Relaxed point defects in CaNi4Sb2 (I4/mcm)

Each is one defect in a periodic cell, named by the atoms that it adds and removes. Nearby atoms may have rearranged, and its site needn't be the most stable one. Unless it was free, the lattice is the bulk crystal's, which may come from another functional.

One interstitial C atom (CCa2Ni8Sb4), relaxed in r2SCAN with the lattice free:
15
Lattice="-7.7538 -7.626 -0.3371 -7.4027 -15.5996 -0.1448 -11.3664 -11.533 3.2056" pbc="T T T"
Sb -9.514 -14.571 -0.135
Sb -4.755 -9.061 -0.052
Ni -12.021 -14.32 0.482
Ni -14.23 -18.227 0.95
Ca -11.439 -11.605 0.904
Ni -10.304 -16.718 0.956
Ni -8.486 -12.468 1.055
Ca -7.441 -7.598 1.182
Ni -17.871 -21.85 1.92
Ni -13.807 -20.645 1.998
Ni -13.068 -16.371 2.09
Ni -8.757 -10.162 2.104
C -14.853 -17.244 2.467
Sb -17.696 -24.22 3.057
Sb -12.492 -14.155 3.091
